Relaxed structures: amorphous SiO2/HfO2 with an oxide layer of 50% Ac and 50% Tm

Each slab has the added oxide between SiO2 below and HfO2 above. Learned potentials melted, quenched and relaxed it. DFT then relaxed only its middle, for up to 12 steps.

A slab (Ac4Hf24O108Si24Tm4), relaxed in r2SCAN:
164
Lattice="10.5 0 0 0 10.5 0 0 0 30" pbc="T T F"
O 4.485 0.013 5.023
O 4.401 7.62 5.086
O 4.502 2.638 5.57
Si 3.951 9.093 5.622
O 2.312 8.982 5.663
O 3.802 5.15 5.765
Si 5.057 1.201 6.02
O 6.688 1.162 6.185
O 2.048 3.235 6.398
Si 3.596 3.694 6.414
Si 4.222 6.594 6.367
O 0.42 6.954 6.8
Si 1.615 8.083 6.873
O 10.227 4.294 7.023
O 8.996 0.065 7.072
O 5.656 6.439 7.109
O 4.698 9.013 7.086
O 8.428 6.353 7.299
O 2.917 7.122 7.282
Si 7.608 0.792 7.501
O 4.47 0.941 7.538
Si 0.862 3.185 7.498
Si 9.959 5.845 7.539
O 0.477 1.61 7.681
O 0.916 9.347 7.674
Si 10.395 0.1 7.935
O 4.059 3.789 7.961
Si 6.963 6.134 8.001
Si 5.059 10.08 8.234
O 6.933 4.547 8.292
O 8.03 2.126 8.373
O 6.671 10.283 8.4
O 1.39 3.783 8.925
O 10.239 5.827 9.121
Si 7.149 3.217 9.166
O 6.857 6.998 9.373
O 5.748 2.489 9.47
Si 4.269 3.171 9.453
O 10.084 10.345 9.522
O 4.466 9.496 9.56
O 3.201 2.09 9.969
Si 0.762 4.888 9.978
O 0.899 8.085 10.315
O 7.906 3.609 10.543
O 8.801 8.421 10.466
O 4.396 4.333 10.59
Si 10.237 9.162 10.633
O 1.922 5.777 10.663
Si 7.606 7.431 10.727
O 0.601 1.908 10.858
Si 3.671 9.466 10.932
O 2.357 10.363 10.864
Si 2.099 1.493 11.034
O 10.278 4.483 11.222
O 3.332 7.942 11.325
Si 1.84 7.251 11.356
Si 8.696 4.606 11.543
O 8.129 6.126 11.541
O 6.561 8.131 11.808
O 4.73 10.149 11.997
Si 4.486 4.163 12.201
O 10.437 9.648 12.173
O 7.363 0.24 12.255
Si 6.27 9.654 12.474
Ac 9.509 1.481 12.625
O 2.512 1.758 12.578
O 5.104 2.75 12.777
O 2.99 4.303 12.812
O 5.56 5.226 12.817
O 1.301 7.362 12.869
O 8.497 4.043 13.03
Tm 3.983 1.018 13.742
Tm 6.189 6.96 13.904
Si 2.17 3.63 14.043
O 5.879 9.191 13.98
O 0.628 3.1 14.078
Tm 6.573 3.614 14.112
Hf 0.817 8.992 14.068
O 10.402 0.218 14.536
O 2.631 10.03 14.65
O 7.985 2.106 14.772
O 1.928 5.038 14.905
O 9.691 7.973 14.859
O 3.039 2.605 15.036
O 4.402 6.976 14.966
Ac 9.931 5.218 15.069
O 7.418 5.348 15.146
O 5.573 1.583 15.647
O 5.069 4.428 15.677
Si 7.207 1.313 15.93
O 1.87 7.722 16.048
O 7.438 10.231 15.995
O 6.894 7.57 16.148
Ac 0.879 1.494 16.2
Hf 3.058 6.062 16.158
Ac 4.73 9.135 16.208
Hf 8.642 8.719 16.448
Hf 6.306 5.661 16.838
Hf 4.323 2.973 16.911
O 10.445 3.757 17.023
O 10.416 9.717 17.161
O 7.677 1.953 17.335
O 2.853 4.189 17.325
O 9.848 7.042 17.398
O 4.615 6.601 17.506
O 3.269 1.3 17.637
Hf 1.053 8.247 17.861
O 5.687 3.921 18.122
O 1.983 6.368 18.313
O 7.94 8.674 18.483
O 5.294 9.876 18.482
Tm 1.106 4.406 18.612
O 7.487 5.683 18.581
O 2.87 8.861 18.572
Hf 8.974 6.99 19.188
Hf 3.594 0.219 19.337
Hf 7.96 2.186 19.251
Hf 3.676 7.006 19.374
O 9.759 1.786 19.853
O 5.623 7.274 19.878
O 0.125 8.187 19.913
Hf 6.486 9.167 19.934
O 6.955 0.749 20.013
Hf 6.04 4.992 19.962
O 4.064 4.936 20.145
O 10.079 5.445 20.14
O 1.615 3.133 20.302
O 4.333 1.885 20.496
O 6.962 3.313 20.544
O 1.905 0.186 20.602
O 8.049 7.772 20.814
O 4.462 9.775 20.952
O 3.112 7.29 21.163
Hf 0.595 1.654 21.342
Hf 3.296 3.366 21.545
Hf 5.952 1.525 21.805
O 6.492 5.561 21.909
Hf 0.098 8.669 21.933
Hf 0.263 5.089 21.988
O 6.747 10.056 22.061
O 2.202 4.927 22.206
Hf 3.105 10.336 22.441
O 10.295 3.26 22.487
Hf 7.968 6.879 22.522
O 10.254 0.092 22.584
O 2.353 1.764 22.613
O 4.987 3.388 22.715
O 1.82 8.891 22.745
O 7.775 1.967 22.779
O 0.733 6.802 22.992
Hf 2.825 6.96 22.996
O 8.91 8.558 23.14
O 9.031 5.301 23.229
O 4.822 0.578 23.265
Hf 8.543 0.217 23.699
Hf 5.629 5.101 23.738
O 3.942 8.692 23.697
Hf 5.861 9.143 23.678
O 6.427 7.171 23.849
Hf 8.668 3.344 23.913
O 3.875 5.832 24.24
O 7.013 4.102 24.712
O 9.266 1.688 24.818
O 7.101 10.024 24.869

A slab (Ac4Hf24O108Si24Tm4), relaxed in r2SCAN:
164
Lattice="10.5 0 0 0 10.5 0 0 0 30" pbc="T T F"
O 0.985 2.749 5.424
O 1.237 5.369 5.551
O 4.037 5.784 5.622
O 2.121 0.061 5.798
O 10.129 0.573 5.799
O 2.299 7.861 5.776
O 9.185 4.072 6.007
Si 1.067 1.28 6.133
Si 0.334 4.105 6.122
O 6.572 4.59 6.11
Si 2.515 6.272 6.099
O 8.583 8.67 6.104
O 7.373 2.01 6.186
O 6.233 7.219 6.17
Si 5.492 5.781 6.436
Si 7.741 3.559 6.638
O 6.373 9.893 6.643
Si 1.964 9.177 6.673
Si 9.562 9.841 6.712
Si 7.108 8.425 6.803
Si 7.122 0.737 7.201
O 0.416 9.106 7.223
O 8.574 0.166 7.728
O 1.441 1.63 7.702
O 0.587 4.054 7.722
O 2.531 6.176 7.717
O 5.068 5.57 7.996
O 2.905 9.26 7.999
O 7.752 3.458 8.293
O 3.155 3.699 8.267
Si 1.657 3.068 8.439
O 7.347 8.009 8.362
O 6.284 1.317 8.458
Si 3.575 5.255 8.551
Si 7.15 2.402 9.399
Si 2.961 9.332 9.582
Si 8.012 8.293 9.794
O 4.522 9.637 9.934
O 1.31 2.859 9.977
O 9.26 9.339 9.993
O 8.303 1.459 10.056
O 3.481 5.54 10.116
O 1.82 10.322 10.285
O 8.176 6.884 10.512
O 6.437 3.167 10.644
O 2.513 8.113 10.586
O 7.032 9.499 10.55
Si 8.479 0.053 10.814
O 3.428 1.7 11.223
Si 5.472 9.402 11.224
Si 2.007 2.515 11.387
Si 1.811 9.268 11.591
Si 3.459 5.197 11.689
O 2.498 3.948 11.996
Si 8.531 6.292 12.003
O 5.405 8.037 11.989
Si 6.334 3.935 12.105
O 5.003 4.871 12.107
O 5.382 0.23 12.186
O 8.648 0.24 12.339
O 7.537 5.016 12.31
O 10.016 5.793 12.264
O 1.062 1.8 12.436
Si 3.845 0.754 12.471
O 0.648 8.701 12.469
O 2.985 9.871 12.59
O 2.978 6.319 12.726
O 8.197 7.524 13.015
O 6.287 2.992 13.439
Tm 0.92 6.842 13.41
O 3.605 1.587 13.825
Ac 5.035 7.122 14.099
Tm 7.94 0.968 14.158
Tm 0.963 2.275 14.445
O 9.347 2.532 14.481
O 0.878 4.621 14.549
Si 8.397 7.849 14.639
O 8.032 9.377 14.913
Hf 4.751 2.704 15.005
O 4.564 4.766 15.008
O 5.967 0.934 15.067
O 9.922 7.309 15.064
O 2.551 7.097 15.184
Ac 9.003 4.714 15.306
O 7.325 6.782 15.288
Hf 2.561 5.064 15.508
O 2.713 3.014 15.818
O 0.469 0.874 16.17
O 8.238 0.932 16.604
Hf 6.235 0.445 16.949
O 5.238 2.347 16.963
Si 9.728 0.504 17.113
O 4.922 9.347 17.061
O 1.81 5.44 17.245
Ac 1.36 7.896 17.191
O 9.57 3.885 17.448
O 9.731 9.451 17.662
Ac 1.461 3.116 18.119
O 9.975 1.357 18.56
O 10.037 6.958 18.592
O 6.958 9.578 18.577
O 3.354 1.479 18.701
O 6.848 7.041 18.686
O 3.368 7.361 18.688
Hf 5.16 8.288 18.721
O 6.688 1.538 18.756
Tm 8.357 3.037 18.937
Hf 8.534 8.277 18.932
Hf 4.943 2.81 18.956
O 6.462 4.17 19.157
O 3.723 4.319 19.191
O 1.49 9.822 19.754
O 1.317 4.678 19.987
O 4.878 9.703 20.131
Hf 3.067 5.958 20.154
Hf 6.863 0.321 20.312
Hf 3.119 0.38 20.284
Hf 10.394 0.391 20.317
O 8.702 4.633 20.297
Hf 6.911 5.746 20.27
Hf 10.315 5.866 20.283
O 8.713 9.695 20.372
O 5.035 6.723 20.665
O 8.466 7.134 20.736
O 1.463 1.7 20.761
O 8.459 1.707 20.753
O 5.044 1.773 20.758
O 1.461 7.084 20.807
O 3.24 0.586 22.395
O 6.75 0.589 22.393
O 10.251 0.589 22.389
O 3.238 5.838 22.397
O 6.748 5.843 22.393
O 10.245 5.842 22.399
O 3.243 3.11 22.595
O 6.746 3.114 22.585
O 10.244 3.116 22.587
O 3.253 8.363 22.592
O 6.753 8.366 22.583
O 10.256 8.364 22.591
Hf 1.492 1.996 22.878
Hf 4.996 1.998 22.88
Hf 8.497 1.998 22.874
Hf 1.502 7.246 22.885
Hf 5.002 7.249 22.878
Hf 8.502 7.249 22.879
Hf 3.244 4.581 23.98
Hf 6.747 4.583 23.974
Hf 10.245 4.582 23.98
Hf 3.253 9.832 23.98
Hf 6.755 9.831 23.975
Hf 10.255 9.834 23.976
O 1.497 0.621 24.35
O 4.999 0.623 24.348
O 8.506 0.623 24.344
O 4.995 5.873 24.346
O 1.49 3.429 24.407
O 4.998 3.433 24.405
O 8.494 3.432 24.403
O 1.496 5.871 24.357
O 8.493 5.875 24.352
O 1.507 8.679 24.412
O 5.008 8.681 24.407
O 8.502 8.682 24.405

A slab (Ac4Hf24O108Si24Tm4), relaxed in r2SCAN:
164
Lattice="10.5 0 0 0 10.5 0 0 0 29" pbc="T T F"
O 5.09 1.649 5.19
O 2.459 2.173 5.205
O 3.092 10.142 5.172
O 7.808 2.2 5.455
O 2.63 7.328 5.479
Si 3.602 1.123 5.675
O 6.095 4.151 5.716
O 10.441 2.784 5.77
O 9.418 0.23 5.933
Si 6.279 2.517 5.907
O 2.141 4.635 5.863
O 0.182 6.115 5.925
Si 3.26 8.761 6.023
Si 1.507 3.139 6.102
Si 9.194 1.832 6.231
O 4.846 8.746 6.246
Si 1.749 6.162 6.255
O 8.343 5.433 6.362
O 9.32 8.074 6.49
Si 6.777 5.261 6.707
O 6.265 6.781 6.662
O 7.219 9.412 6.785
Si 9.443 6.507 6.861
Si 8.832 9.543 6.886
Si 6.088 8.315 7.152
O 3.617 1.126 7.306
O 6.202 2.205 7.505
O 2.619 8.9 7.5
O 1.699 2.822 7.697
O 8.988 1.961 7.856
O 1.749 6.509 7.863
O 6.53 4.688 8.207
Si 3.077 2.262 8.333
O 4.138 3.494 8.433
O 9.324 9.931 8.384
O 9.465 6.393 8.493
Si 5.746 3.326 8.584
Si 2.61 7.685 8.575
O 5.972 8.357 8.785
O 3.969 6.852 8.889
Si 8.691 0.809 9.051
O 7.166 0.708 9.49
O 2.981 1.492 9.728
Si 5.202 7.357 9.795
O 2.051 8.349 9.908
Si 9.296 6.284 10.132
O 6.143 3.353 10.197
O 8.381 4.913 10.384
O 5.965 6.112 10.404
O 9.452 1.045 10.491
Si 6.826 4.777 10.852
O 8.521 7.467 10.856
O 0.253 6.097 10.964
O 4.523 8.313 10.967
Si 2.932 8.618 11.23
Si 2.587 1.3 11.275
Ac 5.824 0.839 11.376
O 2.823 10.206 11.548
O 1.098 1.795 11.57
Si 10.291 0.823 11.833
O 3.628 2.145 12.149
O 2.217 7.617 12.297
O 6.682 4.783 12.434
Si 1.08 6.333 12.359
O 0.151 9.885 12.384
O 1.898 5.043 12.856
O 6.608 9.668 13.089
O 9.611 1.583 13.213
O 6.75 1.98 13.16
Ac 7.972 7.285 13.178
O 0.154 6.912 13.59
Tm 2.658 3.27 13.707
O 3.949 9.377 13.709
O 1.677 1.239 14.147
Si 5.442 8.953 14.053
O 5.788 7.417 14.163
Tm 6.56 3.787 14.33
Ac 1.634 9.247 14.258
Tm 7.732 0.651 14.441
Si 0.182 1.792 14.456
O 8.079 5.276 14.764
O 0.546 3.315 14.891
O 4.381 3.263 14.991
O 8.939 9.32 15.025
O 5.893 9.779 15.492
Ac 10.115 5.544 15.667
O 10.095 1.044 15.763
O 7.525 2.336 15.751
O 3.425 9.474 16.592
O 2.433 4.083 16.841
Si 4.996 9.718 16.846
Hf 4.071 2.798 16.941
Hf 9.309 9.668 16.903
Tm 0.829 2.52 17.169
O 2.675 1.377 17.309
O 8.299 7.94 17.274
O 0.617 8.8 17.261
O 5.881 3.644 17.414
O 9.517 3.709 17.353
O 5.269 0.758 17.494
Hf 7.766 2.725 17.712
O 5.495 8.544 17.928
O 8.188 0.668 18.012
O 0.508 5.867 17.959
O 0.369 0.702 18.182
Hf 2.172 10.04 18.194
Hf 2.342 4.924 18.712
O 2.544 7.989 18.765
O 3.871 3.436 18.945
O 7.678 4.537 18.858
O 4.112 5.946 19.05
Hf 7.688 7.848 19.105
Hf 0.423 7.71 19.237
O 1.068 3.458 19.277
Hf 5.664 4.505 19.317
O 9.215 9.157 19.35
Hf 9.694 4.557 19.356
Hf 5.483 0.687 19.519
Hf 4.375 7.902 19.521
O 3.827 10.064 19.53
O 9.081 2.542 19.646
O 9.174 6.571 19.647
Hf 9.644 0.641 19.674
O 6.301 2.521 19.901
O 6.331 6.504 19.94
O 6.59 9.624 20.006
O 1.082 9.692 20.003
O 1.388 6.134 20.12
O 5.208 0.948 21.612
O 10.458 0.954 21.6
O 5.203 4.443 21.614
O 10.453 4.449 21.601
O 5.205 7.939 21.614
O 10.455 7.951 21.602
O 2.487 0.948 21.796
O 7.736 0.946 21.806
O 7.73 4.443 21.814
O 2.483 4.452 21.798
O 7.733 7.945 21.809
O 2.485 7.951 21.798
Hf 1.37 2.699 22.08
Hf 6.619 2.693 22.101
Hf 1.369 6.2 22.082
Hf 6.619 6.194 22.1
Hf 1.37 9.7 22.082
Hf 6.622 9.695 22.096
Hf 3.953 0.946 23.193
Hf 9.211 0.947 23.191
Hf 3.952 4.448 23.195
Hf 9.211 4.444 23.193
Hf 3.952 7.947 23.195
Hf 9.209 7.947 23.192
O 0.006 2.7 23.558
O 2.807 2.699 23.609
O 5.249 2.694 23.573
O 8.063 2.693 23.626
O 0.005 6.198 23.559
O 2.806 6.201 23.614
O 5.25 6.192 23.573
O 8.065 6.198 23.622
O 0.004 9.702 23.557
O 2.806 9.698 23.617
O 5.248 9.696 23.563
O 8.063 9.698 23.622

A slab (Ac4Hf24O108Si24Tm4), relaxed in r2SCAN:
164
Lattice="10.5 0 0 0 10.5 0 0 0 30" pbc="T T F"
O 4.387 8.602 5.486
O 2.157 7.042 5.626
O 7.006 9.18 5.651
O 1.742 9.541 5.704
O 4.971 0.527 5.896
O 9.665 8.575 5.913
Si 2.89 8.423 6.061
Si 5.517 9.542 6.202
O 5.868 2.868 6.34
O 10.315 5.756 6.305
O 10.125 0.453 6.433
O 2.182 4.626 6.365
O 7.888 6.806 6.409
O 8.047 4.34 6.51
Si 8.16 8.385 6.484
Si 0.329 9.527 6.523
O 3.144 2.26 6.649
Si 1.388 6 6.603
Si 4.702 1.822 6.807
O 0.4 2.81 6.824
Si 8.85 5.644 6.974
Si 1.938 3.24 7.128
Si 7.188 3.207 7.232
Si 9.874 1.693 7.405
O 8.286 2.009 7.388
O 3.113 8.473 7.678
O 5.635 9.435 7.816
O 1.496 6.551 8.134
O 8.072 8.752 8.079
O 0.643 9.047 8.061
O 4.987 1.571 8.4
O 8.966 5.626 8.598
Si 1.843 8.073 8.602
O 1.97 3.516 8.713
O 6.578 3.609 8.702
O 10.328 1.296 8.89
Si 6.776 9.222 8.943
Si 5.469 2.674 9.496
O 6.201 8.031 9.909
O 7.226 10.454 9.86
O 4.174 3.419 10.065
Si 9.26 6.075 10.129
Si 2.591 3.684 10.166
O 2.036 7.825 10.207
Si 0.168 1.847 10.42
O 0.304 5.753 10.383
O 9.131 7.641 10.649
O 5.972 1.946 10.845
O 2.667 5.167 10.791
O 1.591 2.589 10.866
O 9.402 2.742 10.883
Si 1.637 6.392 11.013
O 8.382 5.141 11.132
Si 6.516 0.474 11.231
O 0.265 0.508 11.322
Si 5.852 8.264 11.477
O 5.323 9.838 11.565
Si 9.049 3.878 12.016
O 4.906 7.242 12.249
Si 8.86 8.048 12.217
O 7.25 8.183 12.313
O 7.423 0.593 12.502
O 1.575 6.744 12.575
O 10.365 4.275 12.815
Si 0.105 0.133 12.863
O 9.552 9.371 12.866
O 7.847 3.576 13.067
O 9.196 6.879 13.253
Ac 3.154 8.416 13.571
O 1.397 10.088 13.635
O 9.966 1.362 13.808
Ac 6.845 5.847 13.85
Tm 0.244 5.773 14.207
Ac 6.871 1.779 14.383
O 1.307 7.513 15.135
O 6.669 7.757 15.147
O 4.459 10.131 15.061
Si 10.307 1.984 15.313
O 5.886 3.875 15.25
O 0.225 3.582 15.528
O 9.016 6.062 15.696
Ac 10.187 9.131 15.787
O 0.907 1.026 15.938
O 4.017 7.497 15.925
O 8.875 1.885 16.085
Hf 5.643 8.917 16.27
O 7.052 10.457 16.284
Tm 2.952 0.407 16.399
O 1.534 5.424 16.675
Hf 2.371 7.305 16.922
Si 0.552 4.228 17.023
O 1.772 9.185 17.059
Tm 5.329 3.703 17.227
O 3.692 2.232 17.252
Hf 8.399 6.351 17.492
Hf 7.996 0.893 17.727
O 6.991 7.941 17.842
O 4.307 9.792 17.788
O 1.092 3.091 18.045
O 9.746 4.641 17.983
O 6.852 5.095 17.964
O 9.623 10.147 17.967
O 10.114 7.426 18.061
O 6.679 2.324 18.29
O 3.648 4.518 18.681
O 3.183 7.556 18.87
O 1.814 0.645 19.138
Hf 2.901 2.51 19.083
O 7.09 10.344 19.208
O 9.524 1.704 19.531
Hf 3.377 9.666 19.489
Hf 10.277 3.51 19.701
Hf 10.467 10.439 19.707
O 4.179 1.147 19.828
O 8.286 6.555 19.819
Hf 6.909 8.381 19.757
Hf 6.784 5.022 19.978
Hf 3.42 5.937 19.998
O 1.322 5.982 20.009
Hf 10.323 7.227 20.02
O 5.451 6.521 20.115
Tm 6.166 1.474 20.251
O 1.264 8.867 20.363
O 1.605 3.346 20.515
O 5.368 3.63 20.485
O 8.466 3.897 20.503
O 8.899 8.951 20.453
O 5.091 9.1 20.483
O 3.334 5.146 22.103
O 6.836 5.143 22.102
O 10.333 5.146 22.102
O 3.341 10.392 22.098
O 6.835 10.395 22.101
O 10.342 10.397 22.098
O 3.337 2.618 22.289
O 6.832 2.617 22.294
O 10.334 2.62 22.296
O 3.335 7.867 22.299
O 6.839 7.865 22.291
O 10.331 7.869 22.297
Hf 1.585 3.735 22.582
Hf 5.084 3.737 22.584
Hf 8.583 3.735 22.584
Hf 1.584 8.983 22.581
Hf 5.088 8.983 22.583
Hf 8.584 8.985 22.581
Hf 3.337 1.147 23.68
Hf 6.833 1.15 23.684
Hf 10.336 1.148 23.682
Hf 3.332 6.397 23.689
Hf 6.835 6.399 23.686
Hf 10.33 6.397 23.687
O 8.588 10.358 24.05
O 1.589 2.293 24.105
O 5.082 2.298 24.112
O 8.582 2.298 24.111
O 1.582 5.101 24.058
O 5.081 5.105 24.059
O 8.582 5.105 24.057
O 1.578 7.544 24.111
O 5.087 7.546 24.11
O 8.581 7.55 24.117
O 1.589 10.352 24.053
O 5.088 10.354 24.055

A slab (Ac4Hf24O108Si24Tm4), relaxed in r2SCAN:
164
Lattice="10.5 0 0 0 10.5 0 0 0 29" pbc="T T F"
O 1.002 2.716 5.132
O 2.104 0.169 5.195
O 9.487 4.816 5.249
O 2.278 7.878 5.154
O 1.642 5.239 5.261
O 3.65 2.209 5.397
O 10.461 9.365 5.457
Si 2.14 1.703 5.747
Si 0.465 4.179 5.674
Si 1.547 9.244 5.736
O 4.192 6.049 5.839
O 9.032 7.354 5.84
O 7.857 9.764 5.803
O 6.905 5.936 5.897
Si 2.596 6.413 5.859
O 5.622 3.816 5.996
Si 8.516 5.862 6.11
O 6.033 1.217 6.169
Si 4.952 2.414 6.345
Si 9.152 8.893 6.268
Si 5.515 5.344 6.512
Si 6.982 0.121 6.871
O 0.287 3.91 7.264
O 1.738 9.137 7.339
O 2.01 1.713 7.383
O 2.138 6.531 7.414
O 8.753 5.523 7.674
O 6.092 9.52 7.701
O 8.085 0.843 7.854
O 4.447 2.524 7.895
O 9.304 9.105 7.904
O 5.449 5.414 8.148
Si 2.284 7.912 8.236
O 3.814 0.083 8.263
Si 3.244 1.565 8.425
Si 9.769 4.477 8.364
O 3.886 8.082 8.485
Si 4.805 9.402 8.672
Si 9.121 10.465 8.787
O 8.801 3.25 8.888
O 10.456 0.854 9.127
O 0.071 4.924 9.704
Si 5.527 5.099 9.7
O 1.611 8.09 9.687
O 2.494 1.777 9.838
O 6.441 3.799 9.922
Si 7.867 3.16 10.218
O 5.333 9.527 10.179
O 8.522 9.979 10.208
Si 0.989 1.322 10.305
O 6.123 6.418 10.432
O 4.139 4.698 10.457
O 7.614 1.713 10.863
O 0.435 2.632 11.138
Si 10.284 4.183 11.144
Si 1.205 8.717 11.131
O 1.195 10.46 11.211
O 8.67 4.019 11.325
Si 8.133 0.322 11.534
O 10.241 8.304 11.527
Si 5.357 9.584 11.777
Si 6.147 6.72 12.034
Si 4.174 4.355 12.059
O 4.266 0.129 12.3
O 4.517 2.794 12.32
O 2.216 8.394 12.348
O 6.817 10.141 12.274
O 0.175 5.08 12.392
O 5.157 8.052 12.351
O 7.573 6.986 12.591
O 5.249 5.488 12.701
O 9.162 0.515 12.752
O 2.854 4.794 12.819
Tm 9.604 6.96 13.044
Si 4.022 1.484 13.182
Tm 3.145 6.841 13.524
Tm 0.639 10.343 13.541
O 2.476 1.505 13.676
Ac 1.071 3.806 14.424
O 10.383 8.6 14.353
O 4.899 1.396 14.544
O 1.572 6.192 14.67
Ac 7.344 0.792 14.927
O 9.015 6.102 14.957
O 0.404 1.089 15.303
O 8.098 2.981 15.295
O 4.138 6.91 15.499
O 3.13 9.821 15.658
O 3.106 3.408 15.81
Hf 3.263 1.347 16.026
Hf 8.386 4.673 16.149
Ac 0.254 7.297 16.239
O 6.164 9.567 16.296
O 10.443 4.578 16.531
O 6.542 5.657 16.537
Hf 4.408 8.586 16.51
O 8.735 10.122 16.612
Tm 4.188 5.01 16.662
Hf 10.462 0.548 17.138
O 4.627 1.363 17.391
O 1.89 1.231 17.646
O 0.449 9.174 17.826
Hf 7.424 9.396 18.005
O 7.099 0.986 18.217
O 5.902 7.952 18.175
O 3.415 8.165 18.191
O 8.376 4.848 18.27
O 9.743 2.017 18.358
O 5.372 4.533 18.428
O 2.822 5.125 18.431
Hf 6.81 6.033 18.444
O 8.562 7.678 18.461
Ac 0.274 4.552 18.902
Hf 5.292 1.278 19.247
Hf 2.198 1.156 19.639
Hf 8.339 1.5 19.648
Hf 10.232 8.516 19.57
O 8.84 10.079 19.556
Hf 4.586 8.442 19.734
O 3.804 10.402 19.716
O 3.837 2.639 19.802
Hf 4.035 4.628 19.86
O 0.592 6.742 19.994
O 6.169 9.835 19.959
O 6.615 2.633 20.123
O 5.377 6.435 20.15
O 1.152 2.796 20.195
O 1.033 10.064 20.17
O 2.526 1.215 21.747
O 7.773 1.211 21.735
O 7.777 4.718 21.737
O 2.527 8.208 21.746
O 7.775 8.21 21.741
O 2.53 4.713 21.753
O 0.002 1.214 21.936
O 5.247 1.204 21.935
O 0.003 4.71 21.941
O 5.252 4.707 21.944
O 0.001 8.212 21.935
O 5.25 8.204 21.941
Hf 1.12 2.962 22.235
Hf 6.363 2.956 22.219
Hf 1.121 6.461 22.232
Hf 6.369 6.457 22.229
Hf 1.118 9.961 22.226
Hf 6.364 9.957 22.224
Hf 3.783 1.203 23.331
Hf 9.03 1.211 23.32
Hf 3.785 4.704 23.337
Hf 9.03 4.71 23.323
Hf 3.782 8.203 23.332
Hf 9.033 8.211 23.323
O 2.491 2.956 23.71
O 7.738 2.963 23.686
O 2.49 6.463 23.709
O 7.74 6.462 23.703
O 10.18 6.463 23.75
O 2.491 9.96 23.698
O 7.739 9.967 23.693
O 10.18 9.961 23.749
O 4.934 2.95 23.754
O 10.178 2.959 23.756
O 4.934 6.453 23.759
O 4.934 9.953 23.757

A slab (Ac4Hf24O108Si24Tm4), relaxed in r2SCAN:
164
Lattice="10.5 0 0 0 10.5 0 0 0 30" pbc="T T F"
O 3.56 4.599 5.413
O 1.228 3.155 5.616
O 5.62 2.829 5.739
O 6.222 5.467 5.667
O 1.014 5.761 5.766
O 0.452 0.403 6.01
O 6.392 0.08 6.124
Si 5.069 4.354 6.059
Si 2.032 4.522 6.065
O 8.871 6.285 6.081
O 6.923 8.059 6.188
O 0.21 8.219 6.271
Si 7.275 6.494 6.422
Si 0.953 1.858 6.577
Si 10.4 6.647 6.567
Si 6.131 1.59 6.691
Si 10.399 9.663 6.943
Si 7.186 9.444 7.003
O 8.786 9.761 7.113
O 2.431 1.623 7.186
O 7.603 1.926 7.25
O 10.278 2.245 7.631
O 4.848 4.446 7.666
O 2.263 4.556 7.677
O 5.017 1.381 7.845
O 8.531 4.134 8.006
O 7.056 6.276 8.014
Si 8.781 2.547 8.138
O 0.083 6.417 8.177
Si 3.51 1.493 8.378
O 0.661 9.747 8.389
O 6.623 9.384 8.538
Si 3.548 4.322 8.635
Si 7.683 5.137 8.944
O 3.064 0.186 9.188
O 3.448 2.837 9.283
O 8.725 1.913 9.612
Si 1.579 10.17 9.63
Si 0.004 5.753 9.677
O 3.603 5.335 9.862
O 8.877 5.773 9.905
Si 7.154 9.267 10.043
O 6.707 4.567 10.091
O 0.653 4.438 10.232
O 8.719 9.836 10.265
O 0.545 0.72 10.393
O 7.168 7.72 10.358
O 2.013 8.883 10.473
Si 9.38 0.799 10.604
O 0.275 7 10.827
O 6.304 10.044 11.196
Si 3.578 5.328 11.495
Si 1.577 7.755 11.511
Tm 8.628 7.25 11.629
Si 6.53 4.693 11.752
O 2.698 6.672 11.81
O 5.11 5.485 12.013
O 9.152 1.356 12.083
Ac 0.885 2.855 12.333
O 6.459 3.223 12.35
O 2.995 4.052 12.277
O 7.651 5.633 12.507
O 4.89 8.3 12.626
Si 6.193 9.292 12.668
O 1.857 0.693 12.902
O 1.066 8.528 12.852
O 7.55 8.471 13.014
Tm 7.383 1.699 13.45
O 5.965 0.041 13.704
Si 1.678 9.854 13.704
Si 4.249 7.898 14.063
O 3.109 9.183 14.334
O 3.482 6.556 14.434
O 1.323 3.908 14.599
O 9.174 3.992 14.627
Ac 3.931 3.806 14.782
O 8.914 1.157 15.01
O 0.684 9.969 14.99
O 5.413 8.226 15.147
O 6.633 2.769 15.17
Ac 7.903 6.865 15.166
O 3.954 1.548 15.346
Si 0.042 4.424 15.436
O 8.91 8.877 15.458
Si 9.64 10.296 15.582
Hf 4.844 10.378 15.594
O 10.484 6.049 15.762
Hf 8.205 2.996 16.257
Ac 2.002 7.437 16.332
O 6.444 0.069 16.723
O 7.581 4.879 16.819
O 3.268 5.034 16.833
O 10.23 3.731 16.905
O 3.601 9.572 17.046
O 9.853 0.164 17.131
O 8.012 2.065 18.247
O 8.546 6.959 18.429
O 1.221 8.82 18.381
Tm 9.97 5.263 18.512
O 4.789 6.781 18.522
Hf 6.734 0.382 18.584
O 4.777 1.385 18.568
Tm 6.729 5.637 18.614
O 1.518 6.19 18.594
Hf 3.427 5.237 18.741
O 1.58 0.968 18.76
Hf 3.35 10.364 18.807
Hf 10.382 10.266 18.932
O 5.243 4.225 19.217
O 8.26 9.715 19.277
O 5.396 9.545 19.398
O 10.45 3.561 19.731
O 8.111 4.506 19.711
O 2.902 3.601 19.819
Hf 8.561 2.697 20.116
Hf 1.407 7.645 20.101
Hf 1.421 2.348 20.203
Hf 4.779 2.553 20.157
Hf 4.812 7.849 20.209
Hf 8.598 7.889 20.178
O 3.049 8.946 20.217
O 6.685 1.614 20.531
O 10.346 8.94 20.499
O 10.112 1.196 20.583
O 3.205 6.438 20.642
O 10.159 6.455 20.595
O 6.701 6.942 20.56
O 3.245 1.218 20.709
O 1.431 2.454 22.3
O 4.934 2.457 22.297
O 8.425 2.46 22.301
O 1.447 7.703 22.293
O 4.941 7.706 22.293
O 8.433 7.708 22.299
O 1.44 5.176 22.492
O 4.94 5.178 22.495
O 8.44 5.181 22.503
O 1.436 10.428 22.489
O 4.94 10.431 22.488
O 8.438 10.43 22.491
Hf 3.188 1.045 22.777
Hf 6.688 1.049 22.78
Hf 10.187 1.044 22.782
Hf 3.191 6.294 22.779
Hf 6.688 6.297 22.785
Hf 10.192 6.291 22.782
Hf 1.437 3.707 23.885
Hf 4.936 3.708 23.885
Hf 8.435 3.708 23.889
Hf 1.442 8.956 23.878
Hf 4.941 8.959 23.877
Hf 8.439 8.96 23.883
O 10.197 7.662 24.249
O 3.187 2.414 24.252
O 6.681 2.415 24.258
O 10.181 2.412 24.255
O 3.186 4.857 24.311
O 6.686 4.858 24.314
O 10.191 4.853 24.315
O 3.195 7.664 24.25
O 6.685 7.666 24.257
O 3.189 10.107 24.302
O 6.691 10.109 24.305
O 10.19 10.103 24.308
